Relaxed structures: Cmcm InI(010) on P63/mmc BN(0001)

4 cells of InI(010) on 17 of BN(0001), with [10-1] along [5-4-10]; the film is strained by +3.0% and −2.1% in the plane and −0.1% along its normal. The learned potential PET-MAD placed the film on the substrate, for up to three pairs of terminations. DFT then relaxed up to 6 Å on each side of the interface, with the rest of the substrate held and the rest of the film rigid, and the same atoms of each slab alone.

The interface (102 B, 32 I, 32 In and 102 N atoms), relaxed in r2SCAN+rVV10:
268
Lattice="-1.2511 6.5011 0 -13.7626 -2.1671 0 0 0 56" pbc="T T F"
N -12.495 -1.444 6.711
N -9.993 -1.444 6.711
B -13.746 -0.722 6.711
B -11.244 -0.722 6.711
B -8.741 -0.722 6.711
B -6.239 -0.722 6.711
N -13.746 0.723 6.711
N -11.244 0.723 6.711
N -8.742 0.723 6.711
N -6.239 0.723 6.711
N -3.737 0.723 6.711
N -1.235 0.723 6.711
B -12.495 1.445 6.711
B -9.992 1.445 6.711
B -7.49 1.445 6.711
B -4.988 1.445 6.711
B -2.486 1.445 6.711
N -12.495 2.89 6.711
N -9.993 2.89 6.711
N -7.49 2.89 6.711
N -4.988 2.89 6.711
N -2.486 2.89 6.711
B -13.746 3.612 6.711
B -11.244 3.612 6.711
B -8.741 3.612 6.711
B -6.239 3.612 6.711
B -3.737 3.612 6.711
B -1.234 3.612 6.711
N -8.742 5.057 6.711
N -6.239 5.057 6.711
N -3.737 5.057 6.711
N -1.235 5.057 6.711
B -4.988 5.779 6.711
B -2.486 5.779 6.711
B -12.521 -1.454 10.034
B -10.019 -1.454 10.034
N -13.772 -0.732 10.034
N -11.27 -0.732 10.034
N -8.768 -0.732 10.034
N -6.266 -0.732 10.034
B -13.772 0.713 10.034
B -11.27 0.713 10.034
B -8.768 0.713 10.034
B -6.265 0.713 10.034
B -3.763 0.713 10.034
B -1.261 0.713 10.034
N -12.521 1.436 10.034
N -10.019 1.436 10.034
N -7.517 1.436 10.034
N -5.014 1.436 10.034
N -2.512 1.436 10.034
B -12.521 2.88 10.034
B -10.019 2.88 10.034
B -7.516 2.88 10.034
B -5.014 2.88 10.034
B -2.512 2.88 10.034
N -13.772 3.603 10.034
N -11.27 3.603 10.034
N -8.768 3.603 10.034
N -6.266 3.603 10.034
N -3.763 3.603 10.034
N -1.261 3.603 10.034
B -8.768 5.047 10.034
B -6.265 5.047 10.034
B -3.763 5.047 10.034
B -1.261 5.047 10.034
N -5.014 5.77 10.034
N -2.512 5.77 10.034
N -12.511 -1.445 13.403
N -10.009 -1.445 13.403
B -13.763 -0.722 13.403
B -11.26 -0.722 13.403
B -8.758 -0.722 13.403
B -6.256 -0.722 13.403
N -13.763 0.722 13.403
N -11.26 0.722 13.403
N -8.758 0.722 13.403
N -6.256 0.722 13.403
N -3.753 0.722 13.403
N -1.251 0.722 13.403
B -12.511 1.445 13.403
B -10.009 1.445 13.403
B -7.507 1.445 13.403
B -5.005 1.445 13.403
B -2.502 1.445 13.403
N -12.511 2.889 13.403
N -10.009 2.889 13.403
N -7.507 2.889 13.403
N -5.005 2.889 13.403
N -2.502 2.889 13.403
B -13.763 3.612 13.403
B -11.26 3.612 13.403
B -8.758 3.612 13.403
B -6.256 3.612 13.403
B -3.753 3.612 13.403
B -1.251 3.612 13.403
N -8.758 5.056 13.403
N -6.256 5.056 13.403
N -3.753 5.056 13.403
N -1.251 5.056 13.403
B -5.005 5.779 13.403
B -2.502 5.779 13.403
B -12.511 -1.445 16.638
B -10.009 -1.445 16.638
N -13.763 -0.722 16.638
N -11.26 -0.722 16.638
N -8.758 -0.722 16.638
N -6.256 -0.722 16.638
B -13.763 0.722 16.638
B -11.26 0.722 16.638
B -8.758 0.722 16.638
B -6.256 0.722 16.638
B -3.753 0.722 16.638
B -1.251 0.722 16.638
N -12.511 1.445 16.638
N -10.009 1.445 16.638
N -7.507 1.445 16.638
N -5.005 1.445 16.638
N -2.502 1.445 16.638
B -12.511 2.889 16.638
B -10.009 2.889 16.638
B -7.507 2.889 16.638
B -5.005 2.889 16.638
B -2.502 2.889 16.638
N -13.763 3.612 16.638
N -11.26 3.612 16.638
N -8.758 3.612 16.638
N -6.256 3.612 16.638
N -3.753 3.612 16.638
N -1.251 3.612 16.638
B -8.758 5.056 16.638
B -6.256 5.056 16.638
B -3.753 5.056 16.638
B -1.251 5.056 16.638
N -5.005 5.779 16.638
N -2.502 5.779 16.638
N -12.518 -1.428 19.968
N -10.016 -1.428 19.967
B -13.769 -0.706 19.969
B -11.267 -0.705 19.967
B -8.765 -0.706 19.969
B -6.261 -0.706 19.974
N -13.768 0.739 19.97
N -11.266 0.74 19.967
N -8.764 0.739 19.97
N -6.262 0.739 19.975
N -3.76 0.74 19.976
N -1.257 0.739 19.973
B -12.517 1.462 19.967
B -10.015 1.461 19.968
B -7.513 1.462 19.973
B -5.011 1.461 19.976
B -2.508 1.461 19.974
N -12.518 2.907 19.968
N -10.014 2.906 19.968
N -7.513 2.907 19.973
N -5.011 2.906 19.976
N -2.508 2.906 19.974
B -13.769 3.628 19.968
B -11.266 3.628 19.967
B -8.764 3.629 19.971
B -6.261 3.629 19.975
B -3.759 3.628 19.976
B -1.257 3.628 19.972
N -8.764 5.074 19.971
N -6.262 5.073 19.976
N -3.759 5.073 19.976
N -1.258 5.073 19.971
B -5.011 5.796 19.976
B -2.509 5.796 19.973
B -12.539 -1.407 23.282
B -10.04 -1.407 23.272
N -13.791 -0.685 23.282
N -11.29 -0.684 23.26
N -8.788 -0.686 23.27
N -6.287 -0.684 23.3
B -13.792 0.759 23.277
B -11.289 0.758 23.274
B -8.788 0.76 23.288
B -6.285 0.761 23.304
B -3.784 0.758 23.309
B -1.28 0.759 23.293
N -12.54 1.48 23.274
N -10.04 1.482 23.292
N -7.537 1.483 23.303
N -5.034 1.483 23.301
N -2.532 1.481 23.301
B -12.541 2.926 23.283
B -10.039 2.927 23.286
B -7.538 2.928 23.294
B -5.035 2.927 23.295
B -2.53 2.927 23.295
N -13.792 3.649 23.296
N -11.289 3.65 23.283
N -8.788 3.649 23.276
N -3.782 3.649 23.295
N -1.279 3.648 23.28
N -6.287 3.65 23.291
B -8.788 5.093 23.279
B -6.286 5.095 23.3
B -3.783 5.094 23.299
B -1.28 5.092 23.294
N -5.034 5.815 23.306
N -2.532 5.815 23.295
In -8.007 -0.255 26.674
In -1.148 0.805 26.674
In -12.098 2.466 26.67
In -5.21 3.506 26.68
I -11.477 -0.785 27.133
I -8.663 2.988 27.144
I -1.783 4.054 27.145
I -4.584 0.254 27.155
I -8.035 -0.273 29.848
I -12.109 2.458 29.846
I -1.157 0.811 29.85
I -5.221 3.507 29.853
In -11.493 -0.797 30.366
In -4.6 0.256 30.381
In -8.671 2.972 30.374
In -1.79 4.062 30.373
In -10.076 1.077 32.91
In -3.194 2.16 32.91
In -14.142 3.786 32.91
In -7.261 4.869 32.91
I -13.516 0.535 33.497
I -6.635 1.619 33.497
I -10.701 4.328 33.497
I -3.82 5.411 33.497
I -10.076 1.077 36.115
I -3.194 2.16 36.115
I -14.142 3.786 36.115
I -7.261 4.869 36.115
In -13.516 0.535 36.703
In -6.635 1.619 36.703
In -10.701 4.328 36.703
In -3.82 5.411 36.703
In -8.042 -0.277 39.22
In -1.161 0.806 39.22
In -12.109 2.431 39.22
In -5.227 3.515 39.22
I -11.483 -0.819 39.808
I -4.602 0.264 39.808
I -8.668 2.973 39.808
I -1.787 4.057 39.808
I -8.042 -0.277 42.426
I -1.161 0.806 42.426
I -12.109 2.431 42.426
I -5.227 3.515 42.426
In -11.483 -0.819 43.013
In -4.602 0.264 43.013
In -8.668 2.973 43.013
In -1.787 4.057 43.013
In -10.092 1.079 45.514
In -3.211 2.162 45.514
In -14.159 3.787 45.514
In -7.277 4.871 45.514
I -13.521 0.542 46.092
I -6.639 1.625 46.092
I -10.706 4.334 46.092
I -3.824 5.418 46.092
I -10.072 1.089 48.725
I -3.191 2.173 48.725
I -14.138 3.798 48.725
I -7.257 4.882 48.725
In -13.517 0.542 49.298
In -6.636 1.625 49.298
In -10.702 4.334 49.298
In -3.821 5.417 49.298

The strained slab of Cmcm InI(010) alone (32 I and 32 In atoms), relaxed in r2SCAN+rVV10:
64
Lattice="-1.2511 6.5011 0 -13.7626 -2.1671 0 0 0 35.84" pbc="T T F"
In -8.03 -0.296 6.592
In -1.148 0.795 6.582
In -12.182 2.381 6.592
In -5.305 3.464 6.59
I -11.372 -0.838 7.159
I -4.487 0.247 7.153
I -8.812 2.943 7.169
I -1.935 4.033 7.161
I -7.976 -0.277 9.787
I -1.095 0.804 9.791
I -12.2 2.391 9.796
I -5.318 3.479 9.794
In -11.473 -0.837 10.366
In -4.595 0.249 10.365
In -8.683 2.946 10.369
In -1.802 4.027 10.367
In -10.084 1.059 12.87
In -3.203 2.143 12.87
In -14.15 3.768 12.87
In -7.269 4.851 12.87
I -13.525 0.517 13.458
I -6.643 1.601 13.458
I -10.71 4.31 13.458
I -3.828 5.393 13.458
I -10.084 1.059 16.076
I -3.203 2.143 16.076
I -14.15 3.768 16.076
I -7.269 4.851 16.076
In -13.525 0.517 16.664
In -6.643 1.601 16.664
In -10.71 4.31 16.664
In -3.828 5.393 16.664
In -8.051 -0.295 19.18
In -1.17 0.788 19.18
In -12.117 2.413 19.18
In -5.236 3.497 19.18
I -11.492 -0.837 19.768
I -4.61 0.246 19.768
I -8.677 2.955 19.768
I -1.795 4.039 19.768
I -8.051 -0.295 22.386
I -1.17 0.788 22.386
I -12.117 2.413 22.386
I -5.236 3.497 22.386
In -11.492 -0.837 22.974
In -4.61 0.246 22.974
In -8.677 2.955 22.974
In -1.795 4.039 22.974
In -10.101 1.061 25.475
In -3.22 2.144 25.475
In -14.167 3.769 25.475
In -7.286 4.853 25.475
I -13.529 0.524 26.052
I -6.648 1.607 26.052
I -10.714 4.316 26.052
I -3.833 5.4 26.052
I -10.081 1.071 28.686
I -3.199 2.155 28.686
I -14.147 3.78 28.686
I -7.266 4.864 28.686
In -13.525 0.524 29.258
In -6.644 1.607 29.258
In -10.71 4.316 29.258
In -3.829 5.399 29.258
